Relaxed point defects in SbBr3 (R-3)

Each is one defect in a periodic cell, named by the atoms that it adds and removes. Nearby atoms may have rearranged, and its site needn't be the most stable one. Unless it was free, the lattice is the bulk crystal's, which may come from another functional.

Sn in place of one Sb atom (Br36Sb11Sn, charge -1), loosely relaxed in r2SCAN+rVV10:
48
Lattice="-3.5727 10.3135 -6.3704 -7.1454 8.2508 6.3704 7.1454 8.2508 6.3704" pbc="T T T"
Sn -3.573 10.308 -3.074
Br -1.041 6.048 -1.564
Br -1.248 10.464 -1.569
Br -4.877 12.24 -1.569
Br -1.152 14.624 -1.548
Br -4.95 16.461 -1.548
Br 1.463 2.239 1.518
Br -2.163 8.297 1.502
Br -5.982 10.097 1.527
Br -2.543 12.518 1.516
Br -9.529 16.173 1.51
Br -2.457 16.33 1.512
Br 0.922 18.736 1.468
Br -2.477 3.973 1.553
Br 1.072 6.316 1.561
Br 1.19 10.127 1.579
Br 1.388 14.444 1.565
Br -5.803 14.517 1.578
Br -6.072 18.721 1.572
Sb 0.006 8.258 2.999
Sb -3.582 14.449 2.994
Sb 3.591 14.431 3.033
Sb -7.159 20.639 3.037
Sb -0.004 20.599 3.013
Sb -7.147 12.375 3.339
Sb -3.573 6.189 3.373
Sb 3.576 6.173 3.359
Sb -0.021 12.362 3.377
Sb -3.562 18.577 3.364
Br -4.633 8.147 4.82
Br 2.46 8.123 4.807
Br -1.213 10.48 4.796
Br 6.045 10.499 4.843
Br -4.91 12.37 4.797
Br -1.07 14.313 4.798
Br 2.562 16.456 4.816
Br -4.669 16.636 4.837
Br -1.317 18.472 4.761
Br -1.145 22.914 4.836
Br 2.131 12.281 4.869
Br -4.577 20.456 4.883
Br -4.97 24.736 4.857
Br -2.192 16.552 7.928
Br 1.231 10.344 7.98
Br -2.387 12.322 7.977
Br 1.034 14.533 7.963
Br -2.417 20.649 7.968
Sb 0.011 16.501 9.372

Sn in place of one Sb atom (Br36Sb11Sn, charge +1), relaxed in r2SCAN+rVV10:
48
Lattice="-3.5727 10.3135 -6.3704 -7.1454 8.2508 6.3704 7.1454 8.2508 6.3704" pbc="T T T"
Br -2.654 8.421 -4.755
Br -2.401 12.05 -4.752
Sn -3.576 10.307 -3.054
Br -1.114 6.049 -1.552
Br -1.425 10.122 -1.64
Br -4.488 12.269 -1.644
Br -4.929 16.445 -1.577
Br -1.103 14.593 -1.542
Br -2.402 3.945 1.522
Br 1.051 6.325 1.536
Br 1.085 10.139 1.502
Br -6.014 10.178 1.53
Br -5.734 14.461 1.526
Br 1.336 14.502 1.533
Br -6.083 18.662 1.532
Br -2.227 8.292 1.587
Br -2.476 12.508 1.576
Br -2.425 16.336 1.59
Br 1.471 18.706 1.635
Sb 0.026 8.246 2.994
Sb -3.586 14.429 3.026
Sb 3.477 14.441 3.04
Sb -7.108 20.546 3.039
Sb 0.047 20.717 3.042
Sb -3.532 6.229 3.32
Sb -0.034 12.391 3.341
Sb -3.564 18.525 3.331
Sb 3.585 6.172 3.372
Sb -7.175 12.377 3.376
Br 2.279 12.426 4.745
Br 2.329 16.788 4.73
Br -4.753 20.505 4.734
Br -1.103 22.78 4.748
Br -4.619 8.077 4.81
Br 2.552 8.105 4.828
Br 5.972 10.483 4.778
Br -4.991 12.323 4.841
Br -1.057 14.309 4.818
Br -4.723 16.686 4.8
Br -1.43 18.592 4.846
Br -4.909 24.674 4.758
Br -1.063 10.511 4.851
Br 1.515 10.286 7.855
Br -2.566 12.108 7.86
Br 1.118 14.621 7.856
Br -2.194 16.53 7.895
Br -2.541 20.908 7.858
Sb 0.009 16.513 9.316

Sn in place of one Sb atom (Br36Sb11Sn, atomic moments summing to 0.8 μB), loosely relaxed in r2SCAN+rVV10:
48
Lattice="-3.5727 10.3135 -6.3704 -7.1454 8.2508 6.3704 7.1454 8.2508 6.3704" pbc="T T T"
Br -2.268 12.276 -4.819
Sn -3.576 10.31 -3.002
Br -1.098 6.071 -1.565
Br -1.318 10.251 -1.606
Br -4.648 12.294 -1.599
Br -1.134 14.598 -1.56
Br -4.93 16.451 -1.57
Br -2.412 3.935 1.533
Br 1.049 6.318 1.531
Br 1.133 10.138 1.531
Br -6.018 10.161 1.522
Br -5.757 14.501 1.542
Br 1.344 14.501 1.542
Br -9.673 16.451 1.545
Br -6.081 18.672 1.529
Br -2.209 8.294 1.567
Br -2.494 12.509 1.57
Br -2.421 16.337 1.569
Br 1.212 18.697 1.569
Sb 0.026 8.251 2.992
Sb -3.585 14.442 3.015
Sb 3.524 14.485 3.006
Sb -7.156 20.563 2.997
Sb 0.054 20.641 3.015
Sb 3.579 6.142 3.341
Sb -3.547 6.2 3.346
Sb -7.19 12.399 3.35
Sb -3.551 18.562 3.348
Sb -0.015 12.384 3.366
Br -4.614 8.105 4.801
Br 2.525 8.1 4.789
Br -1.104 10.494 4.837
Br 5.971 10.506 4.778
Br -4.978 12.354 4.81
Br 2.228 12.382 4.788
Br -1.066 14.303 4.823
Br 2.394 16.639 4.774
Br -4.699 16.667 4.802
Br -1.384 18.544 4.826
Br -4.679 20.495 4.771
Br -1.118 22.838 4.783
Br -4.932 24.666 4.761
Br 1.421 10.297 7.904
Br -2.501 12.172 7.886
Br 1.095 14.595 7.888
Br -2.191 16.529 7.885
Br -2.509 20.829 7.897
Sb 0.005 16.511 9.324
